Relaxed structures from a DFT study of interstitial He at the coherent twin boundary on (111) in ZnSe (F-43m)

They can include metastable forms and reference structures, such as a clean host or a free molecule. Learned potentials proposed many of the starting structures, and made any amorphous part.

A guest at one site (HeSe120Zn120), relaxed in r2SCAN:
241
Lattice="12.0207 -6.9402 0 0 13.8803 0 0 0 32.7394" pbc="T T T"
Se 6.008 -3.47 2.44
Se 9.992 -3.455 2.429
Se 4.015 -0.004 2.433
Se 8.013 0.003 2.44
Se 2.004 3.479 2.433
Se 6.038 3.485 2.429
Se 10.022 3.47 2.44
Se 0 6.937 2.44
Se 4.01 6.937 2.44
Se 8.017 6.943 2.44
Se 12.014 6.936 2.434
Se 2.005 10.38 2.429
Zn 11.977 -4.601 3.241
Zn 4.053 2.339 3.241
Zn 2.005 12.672 3.241
Zn 6.011 -1.156 3.258
Zn 10.015 -1.146 3.263
Zn 8.026 2.312 3.263
Zn 12.015 2.305 3.263
Zn 2.005 5.783 3.258
Zn 6.015 5.793 3.263
Zn 10.019 5.784 3.258
Zn 4.015 9.245 3.263
Zn 8.004 9.252 3.263
He 2.005 1.157 4.079
Se 8.012 -4.625 5.715
Se 12.013 -4.622 5.72
Se 6.009 -1.155 5.714
Se 10.016 -1.155 5.714
Se 4.017 2.319 5.72
Se 8.018 2.315 5.715
Se 2.005 5.78 5.714
Se 6.014 5.785 5.715
Se 10.021 5.785 5.714
Se 0.001 9.251 5.715
Se 4.008 9.251 5.715
Se 2.005 12.714 5.72
Zn 10.017 -5.78 6.54
Zn 8.011 -2.311 6.536
Zn 12.018 -2.314 6.54
Zn 6.013 1.161 6.539
Zn 10.019 1.157 6.539
Zn 4.012 4.627 6.539
Zn 8.019 4.629 6.536
Zn 2.005 8.092 6.536
Zn 6.012 8.097 6.539
Zn 0.004 11.564 6.539
Zn 4.006 11.564 6.539
Zn 2.005 1.157 6.593
Se 10.017 -5.784 9
Se 4.01 -2.315 9
Se 8.015 -2.313 8.996
Se 2.005 1.157 9.03
Se 6.014 1.156 9
Se 10.019 1.157 8.998
Se 0.001 4.629 9
Se 4.008 4.629 9
Se 8.015 4.627 8.997
Se 2.005 8.097 8.997
Se 6.012 8.097 8.998
Se 0 11.566 9
Zn 8.014 -4.626 9.818
Zn 12.013 -4.621 9.825
Zn 6.013 -1.157 9.819
Zn 10.017 -1.156 9.818
Zn 4.018 2.319 9.824
Zn 8.016 2.314 9.818
Zn 2.005 5.785 9.819
Zn 6.013 5.784 9.818
Zn 10.017 5.783 9.819
Zn 0.001 9.253 9.818
Zn 4.008 9.252 9.818
Zn 2.005 12.713 9.825
Se 8.014 -4.626 12.271
Se 2.005 -1.159 12.276
Se 6.012 -1.157 12.272
Se 10.018 -1.156 12.271
Se -0.001 2.315 12.276
Se 4.01 2.315 12.276
Se 8.016 2.314 12.271
Se 2.005 5.784 12.271
Se 6.012 5.784 12.271
Se 10.018 5.784 12.272
Se 0.001 9.253 12.271
Se 4.008 9.253 12.271
Zn 6.011 -3.47 13.088
Zn 10.016 -3.469 13.091
Zn 0 0 13.089
Zn 4.009 0 13.089
Zn 8.015 0.001 13.088
Zn 2.005 3.471 13.089
Zn 6.014 3.471 13.091
Zn 10.019 3.47 13.088
Zn 0.001 6.94 13.088
Zn 4.009 6.94 13.088
Zn 8.015 6.941 13.088
Zn 2.005 10.408 13.091
Se 6.011 -3.47 15.542
Se 10.017 -3.469 15.543
Se 0.001 0 15.543
Se 4.008 0 15.543
Se 8.015 0 15.542
Se 2.004 3.47 15.543
Se 6.012 3.471 15.543
Se 10.019 3.47 15.542
Se 0.001 6.94 15.542
Se 4.008 6.94 15.542
Se 8.015 6.941 15.542
Se 2.004 10.409 15.543
Zn 10.018 -5.783 16.359
Zn 4.008 -2.313 16.359
Zn 8.014 -2.313 16.36
Zn 2.004 1.157 16.359
Zn 6.011 1.157 16.359
Zn 10.018 1.157 16.359
Zn 0.001 4.627 16.359
Zn 4.008 4.627 16.359
Zn 8.016 4.627 16.36
Zn 2.004 8.096 16.36
Zn 6.011 8.097 16.359
Zn 0.001 11.567 16.359
Se 10.018 -5.783 18.813
Se 4.008 -2.313 18.813
Se 8.014 -2.313 18.813
Se 2.004 1.157 18.813
Se 6.011 1.157 18.813
Se 10.018 1.157 18.812
Se 0.001 4.627 18.813
Se 4.008 4.627 18.813
Se 8.015 4.627 18.813
Se 2.004 8.097 18.813
Se 6.011 8.097 18.812
Se 0.001 11.567 18.813
Zn 8.014 -4.626 19.629
Zn 2.004 -1.157 19.629
Zn 6.011 -1.156 19.63
Zn 10.018 -1.156 19.629
Zn 0.001 2.314 19.629
Zn 4.008 2.314 19.629
Zn 8.015 2.314 19.629
Zn 2.004 5.783 19.63
Zn 6.011 5.784 19.629
Zn 10.018 5.784 19.63
Zn 0.001 9.254 19.629
Zn 4.008 9.254 19.629
Se 8.014 -4.627 22.082
Se 2.004 -1.157 22.082
Se 6.011 -1.156 22.083
Se 10.018 -1.157 22.082
Se 0 2.314 22.082
Se 4.008 2.314 22.082
Se 8.014 2.314 22.082
Se 2.004 5.784 22.083
Se 6.011 5.784 22.082
Se 10.018 5.784 22.083
Se 0.001 9.254 22.082
Se 4.007 9.254 22.082
Zn 6.011 -3.47 22.905
Zn 10.018 -3.47 22.905
Zn 0.001 0 22.905
Zn 4.007 0 22.905
Zn 8.014 0 22.905
Zn 2.004 3.47 22.905
Zn 6.011 3.47 22.905
Zn 10.018 3.47 22.905
Zn 0 6.94 22.905
Zn 4.008 6.94 22.905
Zn 8.014 6.94 22.905
Zn 2.004 10.41 22.905
Se 6.011 -3.47 25.364
Se 10.018 -3.47 25.364
Se 0.001 0 25.363
Se 4.007 0 25.363
Se 8.014 0 25.364
Se 2.004 3.47 25.363
Se 6.011 3.47 25.364
Se 10.018 3.47 25.364
Se 0 6.94 25.364
Se 4.008 6.94 25.364
Se 8.014 6.941 25.364
Se 2.004 10.41 25.364
Zn 8.014 -4.626 26.183
Zn 2.004 -1.156 26.183
Zn 6.011 -1.156 26.182
Zn 10.018 -1.156 26.183
Zn 0.001 2.313 26.183
Zn 4.007 2.313 26.183
Zn 8.015 2.314 26.183
Zn 2.004 5.783 26.182
Zn 6.011 5.784 26.183
Zn 10.018 5.784 26.182
Zn 0.001 9.253 26.183
Zn 4.007 9.253 26.183
Se 8.014 -4.626 28.635
Se 2.004 -1.156 28.636
Se 6.01 -1.156 28.634
Se 10.017 -1.156 28.635
Se 0.001 2.313 28.635
Se 4.007 2.313 28.635
Se 8.015 2.314 28.635
Se 2.004 5.782 28.634
Se 6.012 5.784 28.635
Se 10.019 5.784 28.634
Se 0.001 9.253 28.635
Se 4.007 9.253 28.635
Zn 10.018 -5.783 29.451
Zn 4.007 -2.314 29.451
Zn 8.012 -2.312 29.451
Zn 2.004 1.157 29.457
Zn 6.011 1.158 29.451
Zn 10.018 1.157 29.453
Zn 0 4.627 29.451
Zn 4.008 4.627 29.451
Zn 8.017 4.628 29.451
Zn 2.004 8.095 29.451
Zn 6.011 8.097 29.453
Zn 0.001 11.566 29.451
Se 10.017 -5.782 31.904
Se 4.007 -2.314 31.904
Se 8.009 -2.31 31.904
Se 2.004 1.157 31.909
Se 6.012 1.158 31.904
Se 10.018 1.157 31.907
Se -0.001 4.627 31.904
Se 4.009 4.627 31.904
Se 8.02 4.63 31.904
Se 2.004 8.091 31.904
Se 6.011 8.097 31.907
Se 0.001 11.566 31.904
Zn 6.009 -3.471 32.725
Zn 10.014 -3.468 32.713
Zn 4.01 -0.002 32.725
Zn 8.014 0.002 32.725
Zn 2.004 3.473 32.725
Zn 6.016 3.473 32.713
Zn 10.02 3.469 32.725
Zn -0.001 6.939 32.725
Zn 4.009 6.939 32.725
Zn 8.015 6.942 32.725
Zn 12.019 6.939 32.725
Zn 2.004 10.405 32.713

A guest at one site (HeSe120Zn120), relaxed in r2SCAN:
241
Lattice="12.0207 -6.9402 0 0 13.8803 0 0 0 32.7394" pbc="T T T"
Se 6.012 -3.47 2.439
Se 10.019 -3.471 2.44
Se 0.001 0 2.44
Se 4.008 0 2.44
Se 8.015 0 2.439
Se 2.005 3.47 2.44
Se 6.011 3.47 2.44
Se 10.019 3.47 2.439
Se 0.001 6.94 2.439
Se 4.008 6.94 2.439
Se 8.015 6.94 2.439
Se 2.005 10.41 2.44
Zn 8.015 -4.627 3.256
Zn 2.005 -1.157 3.258
Zn 6.012 -1.157 3.256
Zn 10.019 -1.157 3.256
Zn 0.002 2.313 3.258
Zn 4.008 2.313 3.258
Zn 8.015 2.313 3.256
Zn 2.005 5.783 3.257
Zn 6.012 5.783 3.256
Zn 10.019 5.783 3.256
Zn 0.001 9.253 3.256
Zn 4.008 9.253 3.256
Se 8.015 -4.628 5.709
Se 2.005 -1.157 5.711
Se 6.013 -1.158 5.709
Se 10.019 -1.157 5.709
Se 0.002 2.313 5.711
Se 4.008 2.313 5.711
Se 8.016 2.312 5.709
Se 2.005 5.784 5.71
Se 6.012 5.784 5.709
Se 10.018 5.782 5.709
Se 0.001 9.253 5.709
Se 4.009 9.253 5.709
Zn 10.019 -5.784 6.531
Zn 4.009 -2.314 6.531
Zn 8.017 -2.315 6.531
Zn 2.005 1.156 6.537
Zn 6.012 1.156 6.531
Zn 10.019 1.156 6.533
Zn 0.002 4.627 6.531
Zn 4.009 4.627 6.531
Zn 8.014 4.625 6.531
Zn 2.005 8.098 6.531
Zn 6.012 8.096 6.533
Zn 0.001 11.566 6.531
Se 10.018 -5.785 8.99
Se 4.01 -2.314 8.99
Se 8.021 -2.317 8.99
Se 2.005 1.156 8.995
Se 6.013 1.155 8.99
Se 10.019 1.156 8.992
Se 0.002 4.627 8.99
Se 4.008 4.627 8.99
Se 8.01 4.623 8.99
Se 2.005 8.102 8.99
Se 6.012 8.096 8.992
Se 0 11.566 8.99
Zn 6.016 -1.16 9.8
Zn 10.021 -1.156 9.813
Zn -0.001 2.314 9.813
Zn 4.011 2.314 9.813
Zn 8.015 2.311 9.812
Zn 2.005 5.788 9.801
Zn 6.01 5.784 9.813
Zn 10.015 5.781 9.8
Zn 0 9.255 9.813
Zn 4.01 9.255 9.813
Zn 8.016 9.251 9.812
Zn 2.005 12.72 9.812
Se 8.017 -4.63 12.266
Se 12.015 -4.623 12.26
Se 6.038 -1.172 12.255
Se 10.022 -1.157 12.266
Se 4.016 2.317 12.26
Se 8.013 2.31 12.266
Se 2.005 5.814 12.255
Se 6.009 5.783 12.266
Se 9.992 5.768 12.255
Se 0 9.256 12.266
Se 4.01 9.256 12.266
Se 2.005 12.714 12.26
Zn 10.019 -3.471 13.084
Zn 4.053 -0.026 13.067
Zn 8.026 0.002 13.089
Zn 12.015 0.008 13.089
Zn 2.005 3.521 13.068
Zn 6.011 3.469 13.084
Zn 10.015 3.46 13.089
Zn 4.015 6.948 13.089
Zn 8.005 6.942 13.089
Zn 11.977 6.914 13.067
Zn 2.005 10.41 13.084
Zn 6.015 10.4 13.089
He 2.005 1.156 13.905
Se 6.014 -3.472 15.541
Se 10.021 -3.472 15.54
Se 4.017 -0.005 15.547
Se 8.017 -0.001 15.541
Se 2.004 3.48 15.547
Se 6.009 3.469 15.54
Se 10.016 3.468 15.541
Se 0.001 6.943 15.541
Se 4.008 6.943 15.541
Se 8.012 6.939 15.541
Se 12.013 6.935 15.547
Se 2.004 10.413 15.54
Zn 4.011 -2.314 16.361
Zn 8.019 -2.316 16.357
Zn 2.005 1.157 16.414
Zn 6.013 1.154 16.361
Zn 10.018 1.156 16.36
Zn 0.003 4.63 16.361
Zn 4.006 4.629 16.361
Zn 8.011 4.624 16.357
Zn 12.018 4.627 16.36
Zn 2.005 8.101 16.357
Zn 6.011 8.097 16.36
Zn 10.017 8.094 16.36
Se 10.016 -5.783 18.815
Se 8.014 -2.313 18.812
Se 2.004 1.157 18.847
Se 6.013 1.158 18.815
Se 10.018 1.157 18.814
Se -0.001 4.628 18.815
Se 4.01 4.628 18.815
Se 8.015 4.627 18.812
Se 2.004 8.096 18.812
Se 6.011 8.097 18.814
Se 0 11.565 18.815
Se 4.008 11.565 18.815
Zn 8.013 -4.625 19.632
Zn 12.012 -4.621 19.639
Zn 6.011 -1.156 19.631
Zn 10.016 -1.156 19.632
Zn 4.017 2.319 19.639
Zn 8.016 2.315 19.632
Zn 2.004 5.783 19.631
Zn 6.013 5.784 19.632
Zn 10.018 5.784 19.631
Zn 0.001 9.252 19.632
Zn 4.007 9.251 19.632
Zn 2.004 12.713 19.639
Se 8.014 -4.626 22.085
Se 12.019 -4.626 22.09
Se 6.011 -1.157 22.085
Se 10.017 -1.156 22.085
Se 4.009 2.315 22.09
Se 8.015 2.314 22.085
Se 2.004 5.784 22.085
Se 6.012 5.784 22.085
Se 10.018 5.784 22.085
Se 0.001 9.253 22.085
Se 4.007 9.253 22.085
Se 2.004 12.722 22.09
Zn 6.01 -3.47 22.908
Zn 10.015 -3.469 22.91
Zn -0.001 0 22.909
Zn 4.008 0 22.909
Zn 8.014 0.001 22.908
Zn 2.004 3.471 22.909
Zn 6.013 3.472 22.91
Zn 10.018 3.47 22.908
Zn 0 6.94 22.908
Zn 4.008 6.94 22.908
Zn 8.015 6.941 22.908
Zn 2.004 10.408 22.91
Se 6.011 -3.47 25.367
Se 10.017 -3.469 25.369
Se 0 0 25.368
Se 4.008 0 25.368
Se 8.014 0 25.367
Se 2.004 3.47 25.368
Se 6.012 3.471 25.369
Se 10.018 3.47 25.367
Se 0 6.94 25.367
Se 4.008 6.94 25.367
Se 8.015 6.941 25.367
Se 2.004 10.41 25.369
Zn 8.014 -4.627 26.187
Zn 2.004 -1.157 26.186
Zn 6.011 -1.157 26.186
Zn 10.018 -1.156 26.187
Zn 0 2.314 26.186
Zn 4.008 2.314 26.186
Zn 8.015 2.314 26.187
Zn 2.004 5.784 26.186
Zn 6.011 5.784 26.187
Zn 10.018 5.784 26.186
Zn 0 9.253 26.187
Zn 4.008 9.253 26.187
Se 8.014 -4.627 28.639
Se 2.004 -1.157 28.639
Se 6.011 -1.157 28.639
Se 10.018 -1.157 28.639
Se 0.001 2.313 28.639
Se 4.008 2.313 28.639
Se 8.015 2.313 28.639
Se 2.004 5.784 28.639
Se 6.011 5.784 28.639
Se 10.018 5.783 28.639
Se 0.001 9.254 28.639
Se 4.008 9.254 28.639
Zn 10.018 -5.783 29.456
Zn 4.008 -2.313 29.456
Zn 8.015 -2.313 29.456
Zn 2.004 1.157 29.456
Zn 6.011 1.157 29.456
Zn 10.018 1.157 29.456
Zn 0.001 4.627 29.456
Zn 4.008 4.627 29.456
Zn 8.014 4.627 29.456
Zn 2.004 8.097 29.456
Zn 6.011 8.097 29.456
Zn 0.001 11.567 29.456
Se 10.018 -5.784 31.909
Se 4.008 -2.313 31.909
Se 8.015 -2.314 31.909
Se 2.004 1.157 31.909
Se 6.011 1.156 31.909
Se 10.018 1.157 31.909
Se 0.001 4.627 31.909
Se 4.008 4.627 31.909
Se 8.015 4.626 31.909
Se 2.004 8.097 31.909
Se 6.011 8.097 31.909
Se 0.001 11.567 31.909
Zn 6.011 -3.47 32.726
Zn 10.019 -3.47 32.726
Zn 0.001 0 32.726
Zn 4.008 0 32.726
Zn 8.015 0 32.726
Zn 2.005 3.47 32.726
Zn 6.011 3.47 32.726
Zn 10.018 3.47 32.726
Zn 0.001 6.94 32.726
Zn 4.008 6.94 32.726
Zn 8.015 6.94 32.726
Zn 2.005 10.41 32.726

A guest at one site (HeSe120Zn120), relaxed in r2SCAN:
241
Lattice="12.0207 -6.9402 0 0 13.8803 0 0 0 32.7394" pbc="T T T"
Se 6.011 -3.471 2.439
Se 10.017 -3.469 2.439
Se 0.001 0 2.439
Se 4.008 0 2.438
Se 8.015 0 2.439
Se 2.004 3.47 2.438
Se 6.012 3.47 2.438
Se 10.02 3.471 2.439
Se 0 6.941 2.439
Se 4.008 6.94 2.439
Se 8.016 6.941 2.439
Se 2.005 10.409 2.439
Zn 8.015 -4.627 3.257
Zn 2.005 -1.158 3.254
Zn 6.012 -1.158 3.254
Zn 10.018 -1.156 3.257
Zn 0 2.314 3.254
Zn 4.008 2.314 3.255
Zn 8.016 2.314 3.254
Zn 2.003 5.784 3.254
Zn 6.013 5.784 3.254
Zn 10.019 5.784 3.257
Zn 0.001 9.254 3.257
Zn 4.008 9.253 3.257
Se 8.015 -4.627 5.71
Se 6.012 -1.16 5.706
Se 10.018 -1.156 5.71
Se -0.001 2.315 5.706
Se 4.008 2.314 5.707
Se 8.018 2.315 5.706
Se 2.002 5.785 5.706
Se 6.014 5.785 5.706
Se 10.019 5.784 5.71
Se 0.002 9.254 5.71
Se 4.008 9.253 5.71
Se 2.005 12.721 5.706
Zn 10.019 -5.783 6.533
Zn 4.009 -2.313 6.533
Zn 8.016 -2.313 6.533
Zn 2.001 1.155 6.522
Zn 6.016 1.155 6.522
Zn 10.019 1.157 6.533
Zn 0.001 4.627 6.533
Zn 4.009 4.631 6.522
Zn 8.016 4.627 6.533
Zn 2.005 8.097 6.533
Zn 6.012 8.097 6.533
Zn 0.001 11.567 6.533
Se 10.018 -5.783 8.992
Se 4.009 -2.313 8.992
Se 8.016 -2.314 8.993
Se 1.998 1.153 8.979
Se 6.02 1.153 8.979
Se 10.019 1.157 8.992
Se 0.002 4.627 8.992
Se 4.009 4.636 8.979
Se 8.015 4.627 8.992
Se 2.005 8.098 8.992
Se 6.012 8.098 8.992
Se 0.001 11.567 8.992
Zn 8.015 -4.627 9.812
Zn 2.005 -1.157 9.811
Zn 6.012 -1.157 9.811
Zn 10.019 -1.156 9.812
Zn 0.001 2.313 9.812
Zn 4.009 2.314 9.76
Zn 8.016 2.313 9.812
Zn 2.005 5.784 9.811
Zn 6.012 5.784 9.812
Zn 10.019 5.784 9.812
Zn 0.001 9.254 9.812
Zn 4.009 9.254 9.812
Se 4.008 2.314 12.195
Se 8.015 -4.626 12.265
Se 2.003 -1.157 12.265
Se 6.014 -1.158 12.265
Se 10.019 -1.156 12.265
Se 0 2.313 12.265
Se 8.017 2.313 12.265
Se 2.005 5.786 12.265
Se 6.012 5.786 12.265
Se 10.019 5.784 12.265
Se 0.002 9.254 12.265
Se 4.008 9.254 12.265
Zn 6.011 -3.471 13.084
Zn 10.018 -3.469 13.084
Zn 0.001 0 13.085
Zn 4.009 -0.003 13.083
Zn 8.016 0 13.085
Zn 2.002 3.472 13.083
Zn 6.014 3.472 13.082
Zn 10.02 3.471 13.084
Zn 0 6.941 13.084
Zn 4.008 6.941 13.084
Zn 8.017 6.941 13.084
Zn 2.005 10.41 13.084
He 4.008 2.314 14.72
Se 10.004 -3.465 15.539
Se 0.002 0.001 15.539
Se 8.014 0.001 15.539
Se 12.011 0.01 15.539
Se 10.032 3.476 15.539
Se 4.008 6.939 15.539
Se 8.026 6.95 15.539
Se 2.002 10.396 15.539
Se 6.014 10.396 15.539
Se 4.008 -0.066 15.563
Se 1.947 3.504 15.563
Se 6.069 3.504 15.563
Zn 10.025 -5.774 16.36
Zn 8.004 -2.312 16.36
Zn 11.98 -2.289 16.377
Zn 2.004 1.157 16.361
Zn 6.012 1.157 16.361
Zn 10.012 1.166 16.36
Zn 4.008 4.628 16.361
Zn 8.056 4.651 16.377
Zn 2 8.087 16.36
Zn 6.015 8.087 16.36
Zn 4.008 11.519 16.377
Zn 0.012 11.569 16.36
Se 10.02 -5.781 18.814
Se 8.012 -2.312 18.814
Se 12.012 -2.307 18.826
Se 2.004 1.158 18.816
Se 6.011 1.157 18.816
Se 10.016 1.159 18.814
Se 4.008 4.627 18.816
Se 8.024 4.633 18.826
Se 2.003 8.095 18.813
Se 6.012 8.095 18.814
Se 0.004 11.568 18.813
Se 4.008 11.557 18.826
Zn 8.015 -4.626 19.63
Zn 2.006 -1.157 19.633
Zn 6.01 -1.157 19.632
Zn 10.01 -1.152 19.638
Zn 0.001 2.316 19.633
Zn 4.008 2.314 19.633
Zn 8.014 2.316 19.633
Zn 2.003 5.783 19.633
Zn 6.012 5.783 19.633
Zn 10.026 5.789 19.638
Zn 4.008 9.245 19.638
Zn 0.001 9.254 19.63
Se 8.014 -4.626 22.084
Se 2.004 -1.156 22.086
Se 6.01 -1.156 22.086
Se 10.015 -1.154 22.09
Se 0.001 2.314 22.086
Se 4.007 2.314 22.086
Se 8.014 2.315 22.086
Se 2.004 5.784 22.086
Se 6.011 5.784 22.086
Se 10.021 5.786 22.09
Se 0 9.254 22.084
Se 4.007 9.251 22.09
Zn 6.011 -3.47 22.908
Zn 10.017 -3.469 22.908
Zn 0.003 0.002 22.911
Zn 4.007 0.001 22.908
Zn 8.012 0.002 22.911
Zn 2.004 3.471 22.908
Zn 6.011 3.471 22.909
Zn 10.018 3.471 22.908
Zn 0 6.941 22.908
Zn 4.007 6.938 22.911
Zn 8.014 6.941 22.908
Zn 2.004 10.41 22.908
Se 6.011 -3.469 25.367
Se 10.017 -3.469 25.367
Se 0.001 0.001 25.369
Se 4.007 0.001 25.367
Se 8.013 0.001 25.369
Se 2.004 3.471 25.367
Se 6.011 3.471 25.367
Se 10.018 3.471 25.367
Se 0 6.941 25.367
Se 4.007 6.94 25.369
Se 8.014 6.941 25.367
Se 2.004 10.411 25.367
Zn 8.014 -4.626 26.186
Zn 2.004 -1.156 26.186
Zn 6.01 -1.156 26.186
Zn 10.018 -1.156 26.186
Zn 0 2.315 26.186
Zn 4.007 2.314 26.186
Zn 8.014 2.315 26.186
Zn 2.003 5.784 26.186
Zn 6.011 5.784 26.186
Zn 10.018 5.784 26.185
Zn 0 9.254 26.186
Zn 4.007 9.254 26.186
Se 8.014 -4.626 28.638
Se 2.004 -1.156 28.639
Se 6.011 -1.156 28.639
Se 10.018 -1.156 28.638
Se 0.001 2.314 28.639
Se 4.007 2.314 28.638
Se 8.014 2.314 28.639
Se 2.004 5.784 28.639
Se 6.011 5.784 28.639
Se 10.018 5.784 28.638
Se 0 9.254 28.638
Se 4.007 9.254 28.638
Zn 10.018 -5.783 29.455
Zn 4.007 -2.313 29.455
Zn 8.014 -2.313 29.455
Zn 2.004 1.157 29.455
Zn 6.011 1.157 29.455
Zn 10.018 1.157 29.455
Zn 0 4.628 29.455
Zn 4.007 4.627 29.455
Zn 8.015 4.628 29.455
Zn 2.004 8.097 29.455
Zn 6.011 8.097 29.455
Zn 0.001 11.568 29.455
Se 10.018 -5.783 31.908
Se 4.008 -2.313 31.908
Se 8.014 -2.313 31.908
Se 2.004 1.157 31.908
Se 6.011 1.157 31.908
Se 10.018 1.157 31.908
Se 0.001 4.627 31.908
Se 4.008 4.627 31.908
Se 8.015 4.627 31.908
Se 2.004 8.097 31.908
Se 6.011 8.097 31.908
Se 0.001 11.567 31.908
Zn 6.011 -3.47 32.725
Zn 10.018 -3.469 32.725
Zn 0.001 0 32.725
Zn 4.008 0 32.725
Zn 8.015 0 32.725
Zn 2.004 3.471 32.725
Zn 6.011 3.471 32.725
Zn 10.019 3.471 32.725
Zn 0 6.941 32.725
Zn 4.008 6.941 32.725
Zn 8.015 6.941 32.725
Zn 2.004 10.41 32.725
